Relaxed point defects in Si18C20Al5N4P (Pm)

Each is one defect in a periodic cell, named by the atoms that it adds and removes. Nearby atoms may have rearranged, and its site needn't be the most stable one. Unless it was free, the lattice is the bulk crystal's, which may come from another functional.

Al in place of one N atom (Al21C80N15P4Si72, charge -2), relaxed in r2SCAN:
192
Lattice="10.6781 -6.1667 0.0023 10.6781 6.1667 0.0023 -0.0074 0 15.1273" pbc="T T T"
Si 8.015 1.549 0.009
Si 13.354 1.549 0.006
Si 8.015 4.617 0.009
Si 13.354 4.616 0.005
C 10.647 -3.083 1.809
C 13.412 -1.569 1.782
C 5.264 -0.005 1.85
C 2.735 1.567 1.777
C 8.031 -4.562 1.854
C 5.362 -3.084 1.889
C 8.031 -1.605 1.854
C 10.598 0.003 1.854
C 15.941 0.004 1.853
C 21.276 -0.003 1.856
C 8.041 1.606 1.875
C 13.378 1.604 1.863
C 5.37 3.083 1.877
C 10.703 3.083 1.895
C 8.042 4.561 1.874
C 13.378 4.561 1.862
Si 12.479 -3.086 2.277
Si 4.444 1.543 2.447
Si 9.772 -4.631 2.451
Si 7.143 -3.084 2.467
Si 4.437 -1.539 2.456
Si 9.772 -1.536 2.451
Si 15.122 -1.544 2.45
Al 1.78 0.015 2.49
Al 7.116 -0.007 2.484
Al 12.458 -0.017 2.493
Al 17.794 0.005 2.487
Si 9.781 1.541 2.461
Si 15.114 1.537 2.459
Si 7.137 3.083 2.468
Si 12.483 3.083 2.466
Si 9.781 4.625 2.461
N 9.681 -4.718 4.246
N 9.68 -1.447 4.246
N 4.564 1.497 4.247
N 7.127 -3.084 4.292
N 4.45 -1.539 4.271
N 15.242 -1.499 4.251
N 15.128 1.538 4.274
N 9.776 1.564 4.283
N 7.123 3.083 4.3
N 12.453 3.083 4.29
N 9.776 4.602 4.283
N 1.776 -0.15 4.377
N 7.117 -0.006 4.395
N 17.795 0.005 4.397
N 12.453 0.149 4.38
Al 12.406 -3.082 4.477
Al 8.977 -3.083 4.925
Al 6.228 -1.536 4.946
Al 3.536 0.045 4.936
Al 14.214 -0.047 4.939
Al 16.906 1.535 4.949
Al 14.236 3.083 4.934
Al 16.945 -1.514 4.965
Al 8.86 0.04 4.962
Al 19.539 -0.039 4.964
Al 6.267 1.513 4.962
Al 11.549 1.595 4.971
Al 8.887 3.083 4.958
Al 11.549 4.571 4.971
Al 11.398 -4.945 5.093
Al 14.541 -3.086 5.076
Al 11.395 -1.222 5.096
C 8.872 -3.083 6.93
C 14.208 3.083 6.937
C 6.201 -1.496 6.978
C 16.886 -1.494 6.998
C 3.634 -0.002 6.97
C 8.967 0.013 6.998
C 14.311 0.002 6.973
C 19.645 -0.012 6.999
C 6.207 1.494 6.995
C 11.527 1.51 7.007
C 16.879 1.495 6.981
C 8.866 3.083 6.957
C 11.527 4.657 7.006
C 11.509 -4.749 7.081
C 14.282 -3.083 7.064
C 11.509 -1.415 7.083
Si 10.65 -3.083 7.544
Si 8.021 -4.624 7.574
Si 16.009 -3.083 7.646
Si 2.675 -1.541 7.573
Si 8.021 -1.543 7.574
Si 13.357 -1.539 7.566
P 5.338 -0.001 7.565
P 10.664 0.029 7.633
P 16.016 0.001 7.567
Si 2.679 1.539 7.562
Si 8.014 1.541 7.595
Si 13.353 1.541 7.576
Si 10.634 3.083 7.607
Si 15.978 3.083 7.578
Si 8.014 4.626 7.595
P 10.664 6.138 7.631
C 5.335 0.001 9.412
C 16.013 -0.002 9.415
C 8.006 -4.627 9.469
C 10.666 -3.084 9.46
C 8.006 -1.54 9.469
C 13.343 -1.539 9.471
C 10.655 0.029 9.462
C 2.664 1.538 9.468
C 8.004 1.546 9.481
C 13.339 1.543 9.471
C 5.356 3.082 9.516
C 10.66 3.083 9.49
C 16.004 3.083 9.471
C 8.004 4.62 9.481
C 13.339 4.623 9.471
C 10.655 6.137 9.461
Si 11.565 -4.619 10.08
Si 8.899 -3.084 10.092
Si 14.234 -3.084 10.091
Si 6.23 -1.55 10.082
Si 16.915 -1.55 10.103
Si 11.565 -1.548 10.08
Si 3.539 0.002 10.085
Si 8.874 0.007 10.107
Si 14.217 -0.002 10.087
Si 19.553 -0.008 10.109
Si 6.237 1.549 10.101
Si 16.908 1.549 10.084
Si 11.564 1.559 10.105
Si 8.89 3.083 10.114
Si 14.229 3.083 10.1
Si 11.563 4.607 10.105
C 11.557 -4.634 11.955
C 8.891 -3.084 11.966
C 14.232 -3.084 11.965
C 6.22 -1.535 11.959
C 11.557 -1.534 11.956
C 16.905 -1.53 11.97
C 3.561 -0.002 11.961
C 8.892 0.003 11.975
C 14.239 0.001 11.963
C 19.569 -0.003 11.978
C 6.227 1.529 11.968
C 11.56 1.542 11.973
C 16.898 1.534 11.962
C 8.891 3.083 11.983
C 14.229 3.083 11.973
C 11.561 4.623 11.973
Si 9.782 -4.628 12.596
Si 7.112 -3.084 12.592
Si 12.449 -3.084 12.586
Si 4.444 -1.543 12.601
Si 9.782 -1.539 12.596
Si 15.127 -1.545 12.593
Si 1.774 -0.003 12.6
Si 7.115 -0.002 12.618
Si 12.452 0.002 12.602
Si 17.793 0.001 12.62
Si 4.45 1.544 12.59
Si 9.783 1.543 12.613
Si 15.122 1.542 12.603
Si 7.111 3.083 12.604
Si 12.452 3.083 12.609
Si 9.783 4.623 12.612
C 12.447 -3.084 14.448
C 15.138 -1.545 14.449
C 4.461 1.544 14.446
C 9.779 -4.633 14.454
C 7.107 -3.084 14.46
C 4.445 -1.546 14.469
C 9.778 -1.535 14.454
C 1.772 -0.01 14.469
C 7.115 -0.001 14.495
C 12.45 0.008 14.471
C 17.793 0 14.498
C 9.784 1.546 14.482
C 15.123 1.544 14.472
C 7.113 3.083 14.474
C 12.449 3.082 14.476
C 9.784 4.62 14.482
Si 10.666 -6.165 15.121
Si 8.006 -4.614 15.127
Si 5.338 -3.084 15.116
Si 10.653 -3.083 15.079
Si 8.007 -1.554 15.127
Si 13.362 -1.535 15.085
Si 5.323 -0.001 15.121
Si 10.665 -0.003 15.121
Si 16 0 15.124
Si 2.684 1.534 15.082
Si 5.338 3.083 15.105
Si 10.679 3.083 15.122

Al in place of one N atom (Al21C80N15P4Si72, charge +3, atomic moments summing to 0.4 μB), loosely relaxed in r2SCAN:
192
Lattice="10.6781 -6.1667 0.0023 10.6781 6.1667 0.0023 -0.0074 0 15.1273" pbc="T T T"
Si 8.007 -1.552 0.014
Si 18.644 -1.564 0.004
Si 13.348 -1.537 0.018
Si 5.343 0 0.015
Si 10.658 0 0.009
Si 15.991 0 0.011
Si 13.348 1.537 0.018
Si 8.007 1.552 0.014
Si 18.644 1.564 0.005
Al 1.615 0.001 1.327
C 21.156 0 1.792
C 8.007 -4.557 1.866
C 5.348 -3.083 1.899
C 10.691 -3.096 1.894
C 8.038 -1.611 1.881
C 13.367 -1.633 1.887
C 5.267 0.001 1.883
C 10.592 0 1.874
C 15.91 0 1.876
C 8.037 1.611 1.881
C 13.368 1.633 1.887
C 5.349 3.084 1.898
C 10.69 3.096 1.894
C 8.007 4.557 1.865
C 2.669 -1.532 1.97
C 2.669 1.532 1.971
Si 9.732 -4.606 2.451
Si 7.132 -3.08 2.479
Si 12.443 -3.081 2.5
Si 4.496 -1.543 2.493
Si 9.773 -1.54 2.469
Si 15.106 -1.543 2.48
Al 7.143 0 2.503
Al 12.45 0 2.497
Al 17.772 0 2.493
Si 4.496 1.544 2.493
Si 9.773 1.54 2.469
Si 15.106 1.543 2.481
Si 7.132 3.081 2.479
Si 12.443 3.08 2.5
Si 9.732 4.606 2.451
Al 2.243 -0.004 3.45
N 9.756 -4.629 4.262
N 7.127 -3.102 4.3
N 12.452 -3.122 4.317
N 4.543 -1.589 4.306
N 9.804 -1.552 4.283
N 15.121 -1.545 4.289
N 15.121 1.546 4.289
N 4.546 1.591 4.306
N 9.804 1.552 4.283
N 7.128 3.102 4.3
N 12.451 3.121 4.317
N 9.755 4.628 4.262
N 7.157 0 4.412
N 12.473 0 4.402
N 17.788 0 4.396
Al 11.463 -4.586 5.019
Al 8.893 -3.077 4.958
Al 14.251 -3.077 4.982
Al 6.317 -1.556 4.994
Al 11.571 -1.52 4.981
Al 16.9 -1.524 4.974
Al 8.936 -0.001 4.973
Al 14.246 0 4.976
Al 19.549 -0.001 4.967
Al 11.571 1.519 4.981
Al 16.899 1.524 4.974
Al 6.318 1.556 4.994
Al 8.893 3.076 4.958
Al 14.251 3.077 4.983
Al 11.461 4.585 5.018
Al 3.943 0.002 5.131
C 8.879 -3.085 6.947
C 8.879 3.084 6.947
C 11.551 -4.689 6.996
C 14.215 -3.088 6.96
C 6.212 -1.491 7.006
C 11.548 -1.496 6.994
C 16.88 -1.496 6.991
C 8.985 -0.001 6.99
C 14.315 0 6.992
C 19.655 -0.001 6.985
C 6.212 1.49 7.006
C 11.548 1.494 6.994
C 16.88 1.495 6.992
C 14.215 3.087 6.961
C 11.551 4.688 6.996
C 3.662 0 7.051
Si 8.017 -4.625 7.59
Si 10.643 -3.075 7.601
Si 15.986 -3.082 7.606
Si 2.69 -1.547 7.606
Si 8.032 -1.54 7.597
Si 13.363 -1.54 7.599
P 5.373 -0.001 7.629
P 10.686 -0.001 7.586
P 16.02 -0.001 7.584
Si 2.691 1.545 7.607
Si 8.032 1.538 7.597
Si 13.363 1.539 7.599
Si 10.643 3.074 7.601
Si 15.986 3.08 7.607
Si 8.016 4.624 7.589
P 10.672 6.166 7.594
C 10.677 -0.001 9.425
C 16.014 -0.001 9.425
C 10.672 6.166 9.426
C 8.003 -4.623 9.476
C 10.668 -3.086 9.484
C 8.008 -1.541 9.48
C 13.346 -1.545 9.486
C 5.346 -0.001 9.45
C 2.664 1.541 9.488
C 8.008 1.539 9.48
C 13.346 1.543 9.486
C 5.328 3.079 9.487
C 10.668 3.084 9.484
C 16.006 3.085 9.49
C 8.003 4.621 9.475
C 13.342 4.624 9.49
Si 11.567 -4.615 10.095
Si 8.888 -3.081 10.102
Si 14.234 -3.081 10.114
Si 6.236 -1.556 10.104
Si 16.906 -1.551 10.096
Si 11.571 -1.55 10.097
Si 3.543 -0.001 10.104
Si 8.884 -0.001 10.103
Si 14.222 -0.001 10.102
Si 19.549 -0.001 10.094
Si 11.571 1.548 10.097
Si 16.906 1.55 10.097
Si 6.236 1.554 10.103
Si 8.888 3.079 10.102
Si 14.233 3.08 10.114
Si 11.567 4.614 10.095
C 11.549 -4.631 11.982
C 8.878 -3.074 11.972
C 14.225 -3.085 11.991
C 6.216 -1.534 11.979
C 11.553 -1.534 11.978
C 16.891 -1.537 11.975
C 3.547 -0.001 11.995
C 8.894 -0.001 11.982
C 14.233 -0.001 11.983
C 19.565 -0.001 11.972
C 6.217 1.533 11.979
C 11.553 1.533 11.978
C 16.891 1.536 11.976
C 8.878 3.073 11.971
C 14.225 3.084 11.991
C 11.549 4.63 11.982
Si 9.755 -4.609 12.575
Si 7.101 -3.083 12.6
Si 12.444 -3.075 12.592
Si 4.446 -1.548 12.598
Si 9.775 -1.542 12.609
Si 15.117 -1.54 12.613
Si 1.759 -0.001 12.591
Si 7.113 0 12.62
Si 12.452 0 12.62
Si 17.779 -0.001 12.614
Si 4.446 1.547 12.598
Si 9.775 1.541 12.609
Si 15.117 1.54 12.613
Si 7.101 3.082 12.6
Si 12.444 3.075 12.592
Si 9.755 4.608 12.575
C 9.729 -4.586 14.445
C 9.729 4.585 14.445
C 7.091 -3.075 14.477
C 12.435 -3.071 14.484
C 4.456 -1.546 14.49
C 9.775 -1.544 14.487
C 15.111 -1.545 14.492
C 1.745 0 14.527
C 7.109 0 14.51
C 12.444 0 14.513
C 17.773 0 14.503
C 4.456 1.546 14.49
C 9.774 1.543 14.487
C 15.111 1.545 14.492
C 7.091 3.074 14.476
C 12.435 3.07 14.484
Si 21.107 -0.001 15.017
Si 13.398 -4.525 15.069
Si 10.654 -3.075 15.118
Si 16.017 -3.068 15.125
Si 10.654 3.074 15.118
Si 16.017 3.068 15.125
Si 13.397 4.525 15.069

Al in place of one N atom (Al21C80N15P4Si72, charge +1, atomic moments summing to 0.4 μB), loosely relaxed in r2SCAN:
192
Lattice="10.6781 -6.1667 0.0023 10.6781 6.1667 0.0023 -0.0074 0 15.1273" pbc="T T T"
Si 7.97 -4.603 0.005
Si 16.02 -3.075 0.007
Si 8.004 -1.551 0.019
Si 13.348 -1.54 0.019
Si 5.334 0 0.026
Si 10.658 0 0.012
Si 15.993 0 0.012
Si 13.348 1.539 0.019
Si 8.004 1.551 0.019
Si 16.02 3.074 0.007
Si 7.97 4.602 0.005
Al 1.599 -0.001 1.423
C 21.102 0 1.754
C 8 -4.55 1.864
C 5.342 -3.074 1.901
C 10.687 -3.092 1.893
C 8.033 -1.607 1.883
C 13.368 -1.627 1.879
C 5.26 0 1.888
C 10.592 0 1.875
C 15.912 0 1.874
C 8.033 1.607 1.883
C 13.368 1.627 1.879
C 5.342 3.074 1.901
C 10.687 3.092 1.893
C 8 4.55 1.864
C 13.344 -4.616 1.959
C 13.344 4.615 1.958
Si 9.728 -4.608 2.459
Si 7.124 -3.078 2.484
Si 12.445 -3.076 2.512
Si 4.47 -1.53 2.525
Si 9.771 -1.541 2.472
Si 15.106 -1.547 2.479
Al 7.129 0 2.511
Al 12.454 0 2.5
Al 17.775 0 2.493
Si 4.47 1.53 2.526
Si 9.771 1.541 2.472
Si 15.106 1.547 2.479
Si 7.124 3.078 2.485
Si 12.445 3.076 2.511
Si 9.728 4.608 2.459
Al 2.127 0.003 3.625
N 9.733 -4.605 4.26
N 7.139 -3.101 4.303
N 12.447 -3.039 4.311
N 4.605 -1.623 4.315
N 9.8 -1.544 4.286
N 15.127 -1.542 4.286
N 9.801 1.544 4.286
N 15.127 1.541 4.286
N 4.606 1.624 4.315
N 12.447 3.039 4.311
N 7.139 3.101 4.303
N 9.733 4.605 4.26
N 7.168 0 4.418
N 12.474 0 4.403
N 17.794 0 4.397
Al 11.509 -4.607 4.95
Al 11.51 4.608 4.949
Al 8.899 -3.078 4.956
Al 14.244 -3.094 4.966
Al 6.323 -1.555 4.998
Al 11.572 -1.51 4.979
Al 16.905 -1.528 4.965
Al 8.936 0 4.974
Al 14.247 0 4.967
Al 19.572 0 4.952
Al 11.572 1.51 4.979
Al 16.905 1.528 4.964
Al 6.323 1.555 4.998
Al 8.9 3.078 4.956
Al 14.244 3.093 4.966
Al 3.878 0.001 5.069
C 11.548 -4.68 6.979
C 8.881 -3.083 6.95
C 14.216 -3.087 6.956
C 6.222 -1.492 7.013
C 11.547 -1.492 6.998
C 16.882 -1.496 6.989
C 3.682 0 7.04
C 8.988 0 6.996
C 14.316 0 6.991
C 19.656 0 6.98
C 6.223 1.492 7.013
C 11.546 1.492 6.998
C 16.882 1.495 6.989
C 8.881 3.082 6.95
C 14.217 3.086 6.956
C 11.549 4.679 6.978
Si 8.021 -4.627 7.582
Si 10.649 -3.085 7.593
Si 15.987 -3.085 7.599
Si 2.69 -1.537 7.581
Si 8.034 -1.541 7.601
Si 13.364 -1.543 7.592
P 0.006 -0.001 7.564
P 5.372 -0.001 7.619
P 10.688 -0.001 7.589
P 16.022 -0.001 7.577
Si 2.691 1.535 7.581
Si 8.035 1.54 7.601
Si 13.364 1.542 7.592
Si 10.649 3.084 7.593
Si 15.986 3.084 7.599
Si 8.021 4.626 7.582
C -0.004 -0.001 9.412
C 10.678 -0.001 9.43
C 16.015 -0.001 9.422
C 8.005 -4.623 9.472
C 5.33 -3.082 9.485
C 10.67 -3.086 9.484
C 2.668 -1.542 9.479
C 8.011 -1.541 9.485
C 13.347 -1.544 9.484
C 5.351 -0.001 9.451
C 2.667 1.54 9.479
C 8.011 1.539 9.485
C 13.347 1.542 9.483
C 5.33 3.079 9.486
C 10.67 3.084 9.484
C 8.005 4.621 9.472
Si 11.571 -4.62 10.089
Si 8.891 -3.081 10.101
Si 14.233 -3.085 10.109
Si 6.236 -1.553 10.103
Si 11.572 -1.552 10.096
Si 16.908 -1.552 10.093
Si 3.544 -0.001 10.101
Si 8.886 -0.001 10.105
Si 14.223 -0.001 10.1
Si 19.557 -0.001 10.087
Si 6.236 1.552 10.103
Si 11.572 1.551 10.095
Si 16.908 1.551 10.093
Si 8.892 3.08 10.101
Si 14.233 3.084 10.109
Si 11.571 4.619 10.089
C 11.551 -4.633 11.981
C 8.877 -3.074 11.97
C 14.224 -3.086 11.988
C 6.215 -1.534 11.979
C 11.554 -1.535 11.977
C 16.892 -1.537 11.973
C 3.546 -0.001 11.997
C 8.894 -0.001 11.984
C 14.234 -0.001 11.981
C 19.567 -0.001 11.966
C 6.216 1.533 11.979
C 11.554 1.533 11.976
C 16.892 1.535 11.973
C 8.878 3.073 11.969
C 14.224 3.084 11.988
C 11.551 4.632 11.981
Si 9.758 -4.609 12.576
Si 7.1 -3.082 12.603
Si 12.444 -3.078 12.598
Si 4.443 -1.547 12.606
Si 9.775 -1.542 12.612
Si 15.118 -1.542 12.613
Si 1.76 -0.001 12.615
Si 7.111 -0.001 12.624
Si 12.451 0 12.621
Si 17.782 -0.001 12.613
Si 4.443 1.546 12.606
Si 9.775 1.541 12.612
Si 15.118 1.541 12.614
Si 7.101 3.081 12.603
Si 12.444 3.077 12.597
Si 9.758 4.608 12.576
C 9.731 -4.585 14.437
C 9.731 4.583 14.437
C 7.09 -3.074 14.476
C 12.436 -3.072 14.482
C 4.449 -1.546 14.49
C 9.773 -1.544 14.488
C 15.112 -1.546 14.489
C 7.105 0 14.511
C 12.444 -0.001 14.509
C 17.776 -0.001 14.5
C 4.449 1.545 14.491
C 9.773 1.543 14.487
C 15.112 1.546 14.489
C 7.089 3.073 14.476
C 12.436 3.07 14.481
C 1.741 -0.001 14.558
Si 21.112 -0.001 15.028
Si 13.39 -4.53 15.107
Si 10.656 -3.077 15.122
Si 10.656 3.076 15.122
Si 13.39 4.53 15.106

Al in place of one N atom (Al21C80N15P4Si72, charge -1, atomic moments summing to 0.4 μB), relaxed in r2SCAN:
192
Lattice="10.6781 -6.1667 0.0023 10.6781 6.1667 0.0023 -0.0074 0 15.1273" pbc="T T T"
Si 8.021 -4.613 0.002
Si 8.022 -1.554 0.002
Si 8.019 1.55 0.007
Si 13.36 1.551 0.003
Si 8.019 4.616 0.007
Si 13.359 4.614 0.003
C 10.685 -3.084 1.841
C 13.427 -1.554 1.765
C 2.751 1.551 1.759
C 8.048 -4.559 1.861
C 5.373 -3.083 1.888
C 8.05 -1.608 1.862
C 5.275 -0.008 1.851
C 10.607 0.004 1.862
C 15.952 0.009 1.853
C 21.285 -0.004 1.864
C 8.046 1.607 1.873
C 13.387 1.607 1.862
C 5.372 3.083 1.876
C 10.709 3.083 1.897
C 8.046 4.56 1.873
C 13.387 4.56 1.862
Si 12.546 -3.087 2.228
Si 15.13 -1.535 2.434
Si 4.451 1.536 2.432
Si 9.788 -4.631 2.46
Si 7.152 -3.083 2.466
Si 4.445 -1.542 2.452
Si 9.79 -1.536 2.46
Al 1.789 0.009 2.489
Al 7.127 -0.008 2.478
Al 12.468 -0.009 2.491
Al 17.804 0.008 2.48
Si 9.785 1.543 2.46
Si 15.123 1.543 2.454
Si 7.141 3.083 2.463
Si 12.489 3.083 2.463
Si 9.784 4.623 2.46
N 9.701 -4.702 4.267
N 7.128 -3.083 4.293
N 4.459 -1.545 4.268
N 9.711 -1.468 4.269
N 15.2 -1.504 4.251
N 4.516 1.51 4.251
N 15.138 1.546 4.271
N 9.775 1.562 4.284
N 7.107 3.083 4.298
N 12.457 3.084 4.288
N 9.775 4.604 4.284
Al 12.317 -3.086 4.42
N 1.79 -0.162 4.384
N 7.116 -0.003 4.389
N 17.793 0.003 4.391
N 12.469 0.164 4.385
Al 8.948 -3.084 4.938
Al 6.231 -1.537 4.948
Al 3.548 0.01 4.941
Al 14.227 -0.009 4.943
Al 16.91 1.537 4.95
Al 14.238 3.084 4.935
Al 14.511 -3.077 5.037
Al 16.932 -1.511 4.957
Al 8.862 0.035 4.964
Al 19.537 -0.037 4.966
Al 6.252 1.511 4.955
Al 11.548 1.606 4.972
Al 8.878 3.082 4.956
Al 11.549 4.562 4.972
Al 11.411 -4.988 5.12
Al 11.422 -1.179 5.126
C 8.871 -3.084 6.938
C 14.204 3.083 6.936
C 14.235 -3.084 7.011
C 6.197 -1.495 6.977
C 16.872 -1.496 6.988
C 3.626 -0.004 6.971
C 8.96 0.013 6.999
C 14.305 0.003 6.973
C 19.638 -0.014 7.001
C 6.193 1.495 6.985
C 11.52 1.509 7.007
C 16.876 1.494 6.98
C 8.858 3.083 6.953
C 11.52 4.657 7.006
C 11.501 -4.751 7.09
C 11.501 -1.416 7.093
Si 8.016 -4.627 7.581
Si 10.64 -3.084 7.572
Si 15.986 -3.084 7.625
Si 8.015 -1.541 7.581
Si 13.345 -1.53 7.578
P 5.332 -0.003 7.565
P 10.654 0.033 7.64
P 16.01 0.002 7.568
Si 2.667 1.529 7.575
Si 8.004 1.543 7.593
Si 13.347 1.544 7.58
Si 10.626 3.083 7.608
Si 15.974 3.083 7.58
Si 8.004 4.622 7.593
Si 13.346 4.621 7.58
P 10.654 6.132 7.639
C 5.33 -0.001 9.41
C 16.008 -0.001 9.412
C 10.662 -3.084 9.472
C 8.003 -1.542 9.473
C 13.338 -1.539 9.473
C 10.65 0.029 9.464
C 2.659 1.537 9.47
C 7.996 1.546 9.479
C 13.334 1.543 9.472
C 18.681 1.539 9.475
C 5.334 3.082 9.496
C 10.654 3.082 9.489
C 16.001 3.082 9.471
C 7.996 4.619 9.479
C 13.334 4.621 9.472
C 10.649 6.136 9.463
Si 11.559 -4.622 10.086
Si 8.893 -3.084 10.101
Si 14.225 -3.084 10.097
Si 6.227 -1.552 10.085
Si 16.906 -1.551 10.095
Si 11.56 -1.546 10.087
Si 3.536 -0.002 10.086
Si 8.869 0.007 10.111
Si 14.215 0 10.089
Si 19.547 -0.009 10.113
Si 6.228 1.549 10.093
Si 11.56 1.56 10.107
Si 16.905 1.55 10.087
Si 8.884 3.083 10.113
Si 14.226 3.083 10.102
Si 11.559 4.605 10.107
C 11.558 -4.635 11.959
C 8.891 -3.084 11.973
C 14.231 -3.084 11.966
C 6.22 -1.535 11.962
C 11.558 -1.533 11.959
C 16.905 -1.533 11.963
C 3.561 -0.003 11.961
C 8.893 0.002 11.979
C 14.239 0.002 11.963
C 19.571 -0.003 11.981
C 6.227 1.531 11.961
C 11.559 1.543 11.973
C 16.899 1.534 11.964
C 8.89 3.083 11.983
C 14.229 3.083 11.975
C 11.56 4.622 11.973
Si 9.784 -4.627 12.602
Si 7.112 -3.084 12.596
Si 12.449 -3.084 12.585
Si 4.445 -1.544 12.602
Si 9.784 -1.54 12.601
Si 15.13 -1.544 12.589
Si 1.774 -0.006 12.598
Si 7.115 -0.001 12.617
Si 12.452 0.005 12.601
Si 17.793 0.001 12.619
Si 4.452 1.543 12.586
Si 9.784 1.544 12.614
Si 15.123 1.543 12.604
Si 7.112 3.083 12.6
Si 12.452 3.083 12.61
Si 9.784 4.622 12.614
C 12.455 -3.084 14.45
C 15.146 -1.542 14.445
C 4.469 1.541 14.442
C 9.787 -4.63 14.465
C 7.114 -3.084 14.465
C 4.45 -1.546 14.471
C 9.787 -1.537 14.465
C 1.775 -0.014 14.467
C 7.121 -0.002 14.496
C 12.454 0.012 14.469
C 17.799 0.001 14.498
C 9.788 1.545 14.484
C 15.128 1.546 14.473
C 7.116 3.083 14.472
C 12.452 3.083 14.476
C 9.788 4.621 14.484
Si 5.344 -3.083 15.114
Si 10.668 -3.084 15.088
Si 13.37 -1.526 15.069
Si -0.007 0.001 15.123
Si 5.33 -0.003 15.118
Si 10.671 -0.001 15.125
Si 16.008 0.003 15.12
Si 2.693 1.525 15.065
Si 5.342 3.083 15.099
Si 10.683 3.083 15.122
